Relaxed structures: Fm-3m Cu(100) on I41/amd In2S3(001)

9 cells of Cu(100) on 1 of In2S3(001), with [01-1] along [010]; the film is strained by +0.9% and +0.9% in the plane and −1.3% along its normal. The learned potential PET-MAD placed the film on the substrate, for up to three pairs of terminations. DFT then relaxed up to 6 Å on each side of the interface, with the rest of the substrate held and the rest of the film rigid, and the same atoms of each slab alone.

The interface (Cu63In24S36), relaxed in r2SCAN+rVV10:
123
Lattice="7.6427 0 0 0 7.6427 0 0 0 48" pbc="T T F"
S 2.119 3.824 6.759
S 5.523 3.818 6.762
S 5.576 0 7.198
S 2.061 7.64 7.198
In 3.817 1.911 7.324
In 3.82 5.731 7.321
In -0.001 3.821 8.091
In 1.831 0 9.736
In 5.814 0.002 9.736
S 0.002 1.899 9.742
S 7.642 5.744 9.741
S 3.823 1.803 9.848
S 3.821 5.841 9.848
In 3.821 3.821 11.227
S 1.841 0 12.296
S 5.802 0 12.296
In 0 1.763 12.428
In 0 5.88 12.428
S 1.741 3.821 12.571
S 5.902 3.821 12.571
S 0 2.08 15.049
S 0 5.562 15.049
In 2.058 3.821 15.192
In 5.584 3.821 15.192
S 3.821 1.98 15.325
S 3.821 5.662 15.325
In 0 0 16.393
S 1.961 3.821 17.842
S 5.682 3.821 17.842
S 1.961 0 17.901
S 5.682 0 17.901
In 3.821 1.911 17.871
In 3.821 5.732 17.871
In 0 3.821 19.349
S 3.821 1.841 20.418
S 3.821 5.802 20.418
In 2.058 0 20.55
In 5.584 0 20.55
S 0 1.741 20.693
S 0 5.902 20.693
S 1.741 0 23.171
S 5.902 0 23.171
In 0 2.058 23.314
In 0 5.584 23.314
S 1.841 3.821 23.447
S 5.802 3.821 23.447
In 3.826 0 24.555
S 0.035 1.949 25.933
In 1.962 3.822 25.926
S 0.035 5.694 25.933
In 5.813 3.822 26
S 3.891 1.954 26.123
S 3.891 5.69 26.123
In 7.609 0 27.478
S 1.876 3.822 28.454
S 5.821 3.823 28.606
In 3.758 2.088 28.767
In 3.758 5.558 28.767
S 2.019 0.001 28.865
S 5.988 0.002 29.38
Cu 1.96 3.824 30.83
Cu 7.087 3.824 30.767
Cu 2.08 1.286 30.875
Cu 7.178 1.304 30.911
Cu 4.562 3.824 30.912
Cu 7.178 6.343 30.911
Cu 2.08 6.362 30.875
Cu 4.629 1.286 31.03
Cu 4.629 6.362 31.029
Cu 0.765 2.556 32.597
Cu 3.299 2.563 32.627
Cu 0.765 5.092 32.597
Cu 3.299 5.085 32.627
Cu 0.806 0.003 32.654
Cu 3.326 0.003 32.697
Cu 5.904 0.003 32.729
Cu 5.903 2.583 32.67
Cu 5.902 5.065 32.67
Cu 2.054 1.288 34.404
Cu 4.606 1.292 34.406
Cu 7.169 1.286 34.407
Cu 2.043 3.824 34.388
Cu 4.593 3.824 34.399
Cu 7.173 3.824 34.424
Cu 2.054 6.361 34.404
Cu 4.606 6.356 34.406
Cu 7.169 6.362 34.407
Cu 0.787 0.003 36.164
Cu 3.334 0.003 36.164
Cu 5.882 0.003 36.164
Cu 0.787 2.55 36.164
Cu 3.334 2.55 36.164
Cu 5.882 2.55 36.164
Cu 0.787 5.098 36.164
Cu 3.334 5.098 36.164
Cu 5.882 5.098 36.164
Cu 2.061 1.277 37.892
Cu 4.609 1.277 37.892
Cu 7.156 1.277 37.892
Cu 2.061 3.825 37.892
Cu 4.609 3.825 37.892
Cu 7.156 3.825 37.892
Cu 2.061 6.372 37.892
Cu 4.609 6.372 37.892
Cu 7.156 6.372 37.892
Cu 0.786 0.001 39.649
Cu 3.334 0.001 39.649
Cu 5.881 0.001 39.649
Cu 0.786 2.549 39.649
Cu 3.334 2.549 39.649
Cu 5.881 2.549 39.649
Cu 0.786 5.096 39.649
Cu 3.334 5.096 39.649
Cu 5.881 5.096 39.649
Cu 2.061 1.275 41.344
Cu 4.608 1.275 41.344
Cu 7.156 1.275 41.344
Cu 2.061 3.823 41.344
Cu 4.608 3.823 41.344
Cu 7.156 3.823 41.344
Cu 2.061 6.37 41.344
Cu 4.608 6.37 41.344
Cu 7.156 6.37 41.344

The strained slab of Fm-3m Cu(100) alone (Cu63), relaxed in r2SCAN+rVV10:
63
Lattice="7.6427 0 0 0 7.6427 0 0 0 24" pbc="T T F"
Cu 2.096 1.278 6.76
Cu 4.644 1.277 6.76
Cu 7.191 1.277 6.76
Cu 2.095 3.826 6.76
Cu 4.643 3.825 6.76
Cu 7.19 3.825 6.76
Cu 2.097 6.373 6.76
Cu 4.644 6.373 6.76
Cu 7.192 6.373 6.76
Cu 0.823 0.004 8.465
Cu 3.37 0.004 8.465
Cu 5.918 0.004 8.465
Cu 0.822 2.552 8.464
Cu 3.369 2.552 8.464
Cu 5.917 2.551 8.465
Cu 0.822 5.099 8.464
Cu 3.369 5.099 8.464
Cu 5.917 5.099 8.465
Cu 2.096 1.278 10.227
Cu 4.644 1.278 10.227
Cu 7.191 1.278 10.227
Cu 2.096 3.825 10.227
Cu 4.643 3.825 10.227
Cu 7.191 3.825 10.227
Cu 2.096 6.373 10.227
Cu 4.644 6.373 10.227
Cu 7.191 6.373 10.227
Cu 0.822 0.004 12.002
Cu 3.37 0.004 12.002
Cu 5.917 0.004 12.002
Cu 0.822 2.552 12.002
Cu 3.37 2.552 12.002
Cu 5.917 2.552 12.002
Cu 0.822 5.099 12.002
Cu 3.37 5.099 12.002
Cu 5.917 5.099 12.002
Cu 2.096 1.278 13.731
Cu 4.644 1.278 13.731
Cu 7.192 1.278 13.731
Cu 2.096 3.826 13.731
Cu 4.644 3.826 13.731
Cu 7.192 3.826 13.731
Cu 2.096 6.374 13.731
Cu 4.644 6.374 13.731
Cu 7.192 6.374 13.731
Cu 0.821 0.003 15.488
Cu 3.369 0.003 15.488
Cu 5.917 0.003 15.488
Cu 0.821 2.55 15.488
Cu 3.369 2.55 15.488
Cu 5.917 2.55 15.488
Cu 0.821 5.098 15.488
Cu 3.369 5.098 15.488
Cu 5.917 5.098 15.488
Cu 2.096 1.276 17.182
Cu 4.644 1.276 17.182
Cu 7.191 1.276 17.182
Cu 2.096 3.824 17.182
Cu 4.644 3.824 17.182
Cu 7.191 3.824 17.182
Cu 2.096 6.372 17.182
Cu 4.644 6.372 17.182
Cu 7.191 6.372 17.182
